Relaxed structures: amorphous W50N39Si11

A learned potential made each cell by melting and quenching, and DFT then relaxed it at 0 K.

A cell of the glass, with its volume free (N38Si11W49), relaxed in r2SCAN:
98
Lattice="10.8197 0 0 0 10.8197 0 0 0 10.8197" pbc="T T T"
N 3.262 9.769 0.039
W 4.79 0.509 0.208
W 9.689 4.378 0.197
N 5.912 2.405 0.416
W 1.48 8.641 0.363
W 7.324 10.391 0.749
N 3.778 4.144 0.765
W 4.522 8.363 0.777
W 1.662 3.881 1.137
Si 8.284 6.252 1.428
W 2.412 0.436 1.508
N 10.524 3.031 1.553
W 9.582 8.92 1.687
W 9.722 1.099 2.004
N 2.416 2.194 2.138
W 10.801 6.597 2.064
N 7.817 1.263 2.209
W 6.116 1.901 2.328
N 1.761 9.473 2.379
W 4.199 5.085 2.49
W 7.01 8.19 2.483
Si 5.213 10.278 2.513
N 5.964 4.024 2.595
W 2.565 7.561 2.6
Si 1.82 5.298 3.12
N 9.929 10.266 3.217
W 10.495 3.986 3.297
W 7.893 10.377 3.56
N 9.812 5.812 3.716
W 4.826 7.984 3.838
W 2.872 3.052 3.944
W 2.982 10.193 3.916
N 9.484 2.276 3.973
W 0.592 9.024 4.022
N 5.11 6.02 4.196
N 6.154 2.22 4.366
N 0.935 2.892 4.392
W 8.424 7.162 4.4
N 3.599 1.269 4.495
W 6.156 4.193 4.506
W 5.439 0.391 4.893
W 0.565 6.284 5.047
N 1.266 10.788 5.046
N 10.08 7.961 5.148
N 4.357 3.767 5.192
W 3.257 5.588 5.152
W 7.867 2.125 5.272
N 7.589 5.557 5.329
Si 2.645 8.049 5.338
Si 6.748 8.972 5.328
W 10.774 1.354 5.359
N 8.884 0.37 5.651
N 10.356 4.785 6.036
Si 8.631 4.329 6.148
W 5.905 6.561 6.068
W 2.67 1.034 6.271
W 1.246 3.601 6.269
W 9.193 9.354 6.261
W 4.58 9.321 6.566
W 3.804 3.657 7.098
N 4.312 5.866 7.055
N 0.746 6.707 7.147
W 7.164 0.443 7.273
Si 6.231 2.795 7.384
N 3.055 10.393 7.584
N 2.232 2.529 7.661
W 7.311 8.378 7.732
N 10.504 9.747 7.741
Si 10.418 1.587 7.789
N 8.695 4.661 7.844
W 2.507 6.028 7.94
N 6.755 6.427 7.96
W 4.662 0.91 8.099
W 10.562 5.237 8.173
N 8.816 1.14 8.285
W 0.529 8.175 8.361
W 4.848 7.247 8.657
N 6.426 3.715 8.936
Si 7.468 5.121 8.896
N 3.276 4.485 9.049
W 3.007 9.019 8.98
W 8.9 9.994 9.117
N 0.448 1.706 9.301
W 1.407 3.554 9.278
Si 6.068 9.928 9.283
N 3.649 1.599 9.734
W 7.351 1.724 9.706
W 4.64 3.19 9.986
W 9.765 7.292 10.193
N 8.617 3.153 10.329
N 8.123 5.896 10.349
Si 0.975 5.982 10.428
W 0.123 0.374 10.635
N 5.379 6.853 10.554
W 7.178 7.938 10.56
W 3.383 6.021 10.746
N 10.328 9.268 10.663
N 8.843 0.639 10.784

A cell of the glass, with its volume free (N40Si11W51), relaxed in r2SCAN:
102
Lattice="11.0198 0 0 0 11.0198 0 0 0 11.0198" pbc="T T T"
W 3.619 7.225 0.004
N 4.244 9.057 0.154
N 7.653 1.011 0.364
W 2.444 4.679 0.57
W 9.703 8.18 0.624
W 0.075 2.509 0.904
W 4.34 10.883 0.885
W 4.321 2.821 1.05
W 6.826 4.123 1.094
N 7.712 7.922 1.121
W 0.378 10.406 1.054
Si 9.287 4.267 1.22
N 2.38 10.653 1.17
N 9.273 10.109 1.311
N 0.848 5.68 1.438
W 5.885 8.573 1.479
Si 1.692 7.227 1.702
W 6.482 1.174 1.896
N 0.38 8.51 1.871
N 2.577 3.321 2.224
W 4.867 6.069 2.168
N 0.111 0.956 2.31
W 8.235 6.335 2.328
W 2.166 1.345 2.352
N 5.848 2.924 2.506
N 10.367 3.624 2.529
N 5.421 10.522 2.503
W 9.388 0.084 2.999
Si 0.337 4.994 2.955
N 4.889 7.878 3.17
N 7.995 1.439 3.316
N 10.182 6.164 3.404
W 3.089 4.678 3.535
W 10.275 8.214 3.587
W 8.674 3.36 3.845
W 2.974 7.583 3.818
W 6.123 4.454 4.037
N 2.694 1.112 4.068
N 8.462 7.603 4.127
W 6.534 7.175 4.322
W 5.723 9.735 4.272
N 10.429 10.257 4.387
N 1.179 8.184 4.56
N 4.398 3.932 4.845
W 8.915 5.653 4.931
N 3.792 9.292 4.933
W 8.472 9.535 4.988
W 7.253 1.081 5.187
N 5.402 0.481 5.296
Si 1.145 4.713 5.318
N 3.448 6.569 5.396
W 3.372 0.045 5.452
Si 10.326 3.233 5.685
W 0.216 9.455 6.012
W 1.569 7.063 6.263
W 3.587 4.883 6.364
W 4.474 8.008 6.408
N 1.778 10.657 6.352
N 8.287 0.163 6.569
N 6.422 2.32 6.611
W 7.943 3.522 6.6
Si 6.88 8.383 6.578
W 6.525 5.896 6.69
N 10.978 2.036 6.776
N 8.522 5.557 6.959
W 4.92 1.255 7.263
W 10.52 5.426 7.311
N 3.111 2.017 7.419
W 1.579 3.403 7.392
N 10.576 10.634 7.583
N 4.993 4.498 7.708
W 9.331 1.428 7.805
W 8.889 9.508 7.752
W 1.149 0.792 7.906
Si 10.87 7.788 7.875
W 2.484 8.352 8.443
N 4.51 8.398 8.378
N 8.261 3.021 8.542
W 8.544 6.983 8.489
N 5.356 11.015 8.578
N 0.283 4.297 8.755
N 6.764 6.034 8.846
W 4.632 6.271 8.757
W 1.963 5.725 8.917
W 6.461 3.98 9.077
N 2.147 10.307 9.106
W 3.831 3.228 9.183
N 7.585 8.905 9.328
W 0.164 9.741 9.441
W 5.705 9.446 9.74
Si 1.302 3.241 9.908
Si 10.477 1.064 10.062
W 6.001 1.226 10.1
W 2.065 0.902 10.41
N 9.003 6.622 10.395
Si 1.05 7.565 10.361
N 4.025 1.51 10.476
W 8.508 2.578 10.527
W 10.672 5.347 10.468
W 8.47 10.396 10.473
W 6.848 6.599 10.828
Si 4.817 4.94 10.864

A cell of the glass, with its volume free (N38Si11W49), relaxed in r2SCAN:
98
Lattice="10.8153 0 0 0 10.8153 0 0 0 10.8153" pbc="T T T"
N 3.926 10.237 0.185
N 1.2 10.66 0.158
N 3.208 2.006 0.389
W 0.389 1.64 0.489
Si 6.585 2.9 0.555
N 0.417 6.543 0.627
W 9.087 6.317 0.716
W 4.282 3.831 1.036
W 7.137 10.087 1.005
N 2.938 7.13 1.082
W 0.453 4.669 1.357
W 8.823 3.576 1.6
W 6.304 7.609 1.554
Si 9.548 8.679 1.648
W 3.771 8.894 1.679
W 0.851 10.084 2.115
W 9.294 0.538 2.184
W 1.267 7.44 2.211
W 3.086 1.76 2.32
W 6.587 4.749 2.453
W 4.141 6.17 2.495
N 2.886 10.546 2.471
W 6.179 1.649 2.604
N 7.275 0.052 2.946
N 10.178 4.064 3.037
Si 8.267 6.746 2.99
Si 2.493 4.173 3.057
W 0.58 2.29 3.181
N 3.039 7.744 3.368
N 4.494 1.404 3.724
N 9.467 1.613 3.841
W 7.644 9.161 3.834
Si 8.081 2.691 4.052
W 4.649 3.41 4.078
N 0.745 6.924 4.065
N 1.15 9.655 4.103
Si 4.438 8.806 4.197
N 6.395 4.67 4.409
W 0.37 4.937 4.419
W 2.683 0.207 4.507
W 6.252 6.826 4.54
W 9.76 7.479 4.694
W 10.679 0.281 4.793
N 9.354 9.411 4.84
N 6.024 9.033 4.972
Si 3.984 5.846 5.248
W 2.108 8.271 5.205
N 8.31 3.404 5.643
Si 1.051 2.852 5.673
N 9.877 5.829 5.777
N 4.501 4.301 5.952
N 9.222 0.638 6.139
N 2.549 6.313 6.159
N 3.454 0.618 6.258
W 6.69 4.604 6.316
W 3.403 2.664 6.503
N 6.434 6.602 6.639
N 0.631 8.584 6.662
W 9.878 4.141 6.799
W 7.78 1.503 6.926
W 8.38 6.85 6.933
W 9.545 9.527 6.873
W 1.733 10.356 7.031
W 6.367 8.911 7.141
N 6.388 0.159 7.177
N 6.456 3.05 7.53
W 1.801 4.914 7.461
Si 4.037 8.718 7.616
W 0.425 1.776 7.856
W 1.945 7.659 7.884
W 4.462 0.345 7.97
N 9.393 2.554 8.03
N 3.197 3.789 8.177
N 10.767 10.599 8.151
N 9.42 8 8.278
N 0.107 5.126 8.428
N 2.41 0.562 8.739
W 4.965 3.15 8.884
Si 8.32 5.47 9.055
N 2.46 6.065 9.069
W 7.337 10.766 9.073
W 7.679 3.14 9.247
W 2.367 2.472 9.446
W 10.522 6.833 9.455
N 0.893 8.462 9.539
W 7.673 7.931 9.556
W 10.194 3.686 9.672
W 2.499 9.645 9.707
W 5.195 9.074 9.924
N 4.62 4.769 10.001
W 10.313 10.255 9.992
W 3.812 6.582 10.249
N 5.865 7.198 10.233
N 8.454 9.553 10.334
W 5.047 1.045 10.742
Si 8.723 1.47 10.731
N 1.145 3.534 10.724
W 6.455 5.32 10.66

A cell of the glass, with its volume free (N40Si11W51), relaxed in r2SCAN:
102
Lattice="11.0234 0 0 0 11.0234 0 0 0 11.0234" pbc="T T T"
W 10.231 3.571 0.13
W 5.386 9.324 0.244
N 0.393 10.929 0.464
Si 5.526 4.046 0.995
W 8.17 5.46 1.076
N 10.923 7.951 1.115
W 7.703 2.644 1.247
W 5.28 6.58 1.186
W 2.465 0.515 1.319
W 2.817 5.484 1.294
W 7.636 10.338 1.254
W 0.164 5.901 1.552
W 8.987 7.996 1.606
W 10.103 1.125 1.688
W 5.135 1.477 1.697
W 1.176 3.071 1.728
W 3.381 8.779 1.938
W 0.39 9.619 1.962
N 1.027 1.184 2.508
N 3.723 6.827 2.542
Si 6.5 8.273 2.526
N 3.812 10.864 2.495
W 3.617 3.354 2.76
N 6.735 2.213 2.928
W 9.729 3.776 2.855
N 8.185 4.902 3.073
N 1.714 9.026 3.347
N 7.399 10.736 3.274
W 6.542 5.777 3.434
N 8.187 8.076 3.421
W 5.429 10.221 3.377
N 0.349 6.549 3.463
N 5.201 4.402 3.587
W 8.44 1.398 3.732
W 9.296 9.896 3.699
W 1.167 4.666 3.944
W 2.322 7.138 3.908
W 0.266 1.423 4.265
W 5.697 2.573 4.58
N 9.712 2.752 4.646
N 2.899 4.241 4.729
N 6.263 6.888 5.006
W 0.862 9.719 5.016
N 1.813 0.519 5.209
N 4.512 1.105 5.245
W 2.905 2.283 5.234
W 10.381 6.394 5.189
N 10.18 8.425 5.205
N 4.984 9.494 5.229
N 10.162 0.02 5.359
W 4.538 5.217 5.371
N 7.208 1.39 5.479
N 3.582 7.05 5.484
W 8.038 8.187 5.456
N 6.069 3.97 5.872
N 0.368 4.591 5.911
N 8.934 5.234 5.888
W 6.737 10.308 5.943
W 3.44 10.598 5.95
Si 9.825 3.776 6.018
W 5.22 7.821 6.485
Si 9.279 10.277 6.71
W 2.325 8.174 6.785
Si 7.844 1.844 7.014
N 2.794 2.843 7.106
W 1.151 5.955 7.19
N 9.173 2.877 7.251
W 8.354 6.311 7.417
W 10.286 8.147 7.377
N 8.124 0.221 7.549
N 3.38 0.312 7.743
Si 3.152 4.498 7.692
N 5.987 9.725 7.692
W 5.923 4.502 7.772
N 6.441 6.598 7.752
N 6.749 2.687 8.071
N 3.955 7.699 8.105
Si 2.736 1.731 8.483
W 4.18 9.725 8.518
Si 1.021 9.898 8.723
N 0.362 6.368 8.875
W 8.529 3.633 9.062
N 10.662 8.949 9.348
W 6.814 10.608 9.269
N 9.961 2.009 9.539
W 9.645 5.864 9.682
W 6.682 6.087 9.752
W 4.385 4.688 9.913
W 1.578 5.004 9.907
W 8.771 8.759 9.903
W 6.198 2.551 10.029
W 3.604 7.267 9.988
W 0.655 1.209 10.066
Si 4.614 0.565 10.296
Si 8.575 1.355 10.417
W 0.941 7.571 10.448
N 5.666 7.609 10.429
N 8.559 10.652 10.416
N 1.166 3.154 10.591
Si 2.69 9.572 10.642
N 8.383 7.034 10.798
W 3.182 2.593 10.882

A cell of the glass, with its volume free (N38Si11W49), relaxed in r2SCAN:
98
Lattice="10.8149 0 0 0 10.8149 0 0 0 10.8149" pbc="T T T"
Si 5.819 2.928 0.092
W 6.548 9.436 0.052
W 2.448 5.328 0.272
W 5.343 5.34 0.266
W 9.465 8.255 0.448
N 4.663 10.162 0.368
W 7.719 1.337 0.545
N 2.135 9.284 0.631
Si 2.506 1.792 0.733
W 4.017 8.271 0.728
N 10.337 2.946 1.065
Si 0.253 6.259 1.062
W 8.525 5.917 1.156
Si 6.492 7.347 1.26
N 10.466 9.692 1.506
W 4.872 1.023 1.578
N 6.739 0 1.717
W 10.046 0.838 1.857
W 3.954 3.686 1.942
W 1.108 3.024 2.348
W 8.818 3.348 2.261
W 1.167 8.479 2.341
N 3.071 7.47 2.357
W 1.967 5.736 2.841
W 4.666 6.501 2.848
W 6.021 9.345 2.913
N 8.449 5.273 3.117
N 4.378 10.516 3.145
W 2.549 0.756 3.243
W 7.382 1.259 3.23
N 0.536 1.31 3.386
Si 5.829 3.114 3.426
W 10.182 6.562 3.363
W 7.433 7.069 3.582
N 10.386 8.555 3.725
N 7.808 9.066 3.719
N 1.898 9.759 3.725
Si 9.306 9.965 3.653
N 3.778 5.038 3.765
N 5.44 7.762 4.204
Si 0.26 4.35 4.303
W 9.798 2.112 4.405
W 2.893 3.434 4.494
W 4.889 0.992 4.645
N 2.922 1.451 5.073
W 8.591 4.76 5.118
W 1.067 8.592 5.083
N 9.589 0.08 5.158
N 7.451 6.472 5.511
N 1.513 4.356 5.582
W 7.598 0.011 5.667
W 6.792 2.777 5.783
N 2.21 7.239 5.898
W 5.982 7.867 6.098
W 9.174 7.201 6.284
N 10.751 2.079 6.37
N 7.804 8.814 6.437
Si 5.108 10.13 6.38
N 9.987 5.156 6.497
N 10.43 8.82 6.505
N 1.914 10.011 6.485
W 0.172 0.021 6.672
W 0.927 5.939 6.735
Si 4.388 3.149 6.898
N 7.603 4.256 6.93
N 7.999 1.521 6.969
W 3.289 8.462 6.973
W 1.713 2.966 7.136
W 3.086 0.736 7.162
N 4.693 7.041 7.191
W 9.343 3.184 7.361
W 5.913 1.195 7.809
N 8.892 6.834 8.214
W 7.017 9.509 8.153
N 0.682 7.042 8.407
W 6.398 4.058 8.472
W 10.089 8.624 8.515
N 10.362 10.669 8.54
Si 2.504 4.827 8.618
N 4.302 0.726 8.814
W 8.744 1.06 8.901
N 2.971 8.728 8.881
Si 1.45 1.374 9.093
N 5.735 5.769 9.107
N 9.899 4.023 9.183
W 4.068 6.945 9.153
N 5.779 8.416 9.29
N 6.934 0.422 9.418
W 3.756 2.648 9.49
W 10.138 5.98 9.598
W 7.36 6.928 9.631
N 8.316 8.822 9.708
W 3.068 10.529 9.96
W 1.404 7.823 10.131
W 8.193 3.748 10.221
W 0.817 3.431 10.258
W 0.449 10.364 10.507
N 9.46 0.568 10.756

A cell of the glass, with its volume free (N40Si11W51), relaxed in r2SCAN:
102
Lattice="11.0475 0 0 0 11.0475 0 0 0 11.0475" pbc="T T T"
N 3.066 1.931 0.118
N 4.079 10.124 0.288
N 8.642 1.68 0.446
W 4.976 2.482 0.457
N 0.448 3.257 0.534
W 2.447 3.885 0.542
W 2.365 0.121 0.823
W 2.977 8.458 0.916
N 8.184 7.676 1.023
Si 5.704 10.085 0.952
Si 1.086 6.432 1.09
W 4.748 5.568 1.171
W 9.686 3.178 1.385
W 9.546 6.289 1.626
Si 10.087 9.642 1.746
N 3.553 6.921 2.047
N 6.56 0.177 2.065
W 8.847 0.599 2.144
W 6.882 4.321 2.248
N 5.769 8.823 2.177
N 2.179 3.681 2.519
W 6.934 7.073 2.535
N 2.03 0.366 2.617
Si 6.267 1.877 2.614
N 9.036 4.525 2.599
N 10.354 1.79 2.811
W 0.305 7.73 2.9
W 4.171 3.321 3.053
W 2.57 5.595 3.119
Si 2.575 9.839 3.163
W 7.168 9.71 3.353
W 1.196 2.164 3.531
W 4.519 7.795 3.532
Si 9.037 8.014 3.723
N 3.144 1.957 4.122
N 1.239 9.222 4.107
N 8.257 0.328 4.244
W 5.292 5.342 4.401
W 8.335 5.312 4.35
N 1.364 6.512 4.408
N 3.719 9.493 4.491
N 0.914 3.529 4.783
N 0.478 0.809 4.95
W 9.668 1.541 5.015
N 8.698 3.346 4.977
W 6.569 3.195 5.163
W 6.863 7.558 5.305
W 2.4 8.013 5.261
N 6.638 9.574 5.271
N 10.062 5.726 5.445
W 4.348 1.786 5.517
W 0.249 10.119 5.541
W 8.794 9.799 5.622
W 0.815 5.025 5.77
W 6.865 0.528 5.854
N 4.928 0.127 6.136
W 4.744 9.177 6.273
W 9.204 7.242 6.444
W 9.383 4.155 6.743
N 2.527 5.347 6.837
N 10.08 2.19 6.909
W 4.322 4.226 6.911
N 3.508 2.363 7.064
N 5.714 7.49 7.133
N 2.963 8.599 7.135
W 6.821 5.784 7.266
N 0.596 10.129 7.441
N 7.955 10.585 7.39
W 3.916 6.67 7.714
W 8.256 1.665 7.794
Si 6.516 3.361 7.833
N 8.805 5.778 7.859
W 9.765 9.799 8.144
W 1.259 8.232 8.169
N 5.343 9.76 8.306
W 1.499 4.463 8.36
Si 10.679 2.161 8.596
N 1.356 2.305 8.653
N 10.479 3.904 8.834
N 0.595 6.335 8.815
W 6.46 8.177 8.936
N 3.274 0.231 8.954
W 3.218 2.25 9.006
W 1.371 10.956 9.012
W 9.729 7.336 9.082
W 6.935 10.8 9.153
W 8.449 4.332 9.319
W 3.633 9.324 9.343
W 4.371 4.58 9.604
W 2.271 6.534 9.998
Si 7.549 2.031 10.189
Si 4.718 7.117 10.247
W 9.849 0.386 10.369
N 5.995 1.11 10.425
N 9.199 5.933 10.537
W 10.934 4.815 10.672
W 8.625 9.162 10.683
N 6.64 9.509 10.698
W 7.23 6.438 10.775
W 0.663 9.101 10.75
N 0.705 0.278 10.917
Si 6.57 4.131 10.862
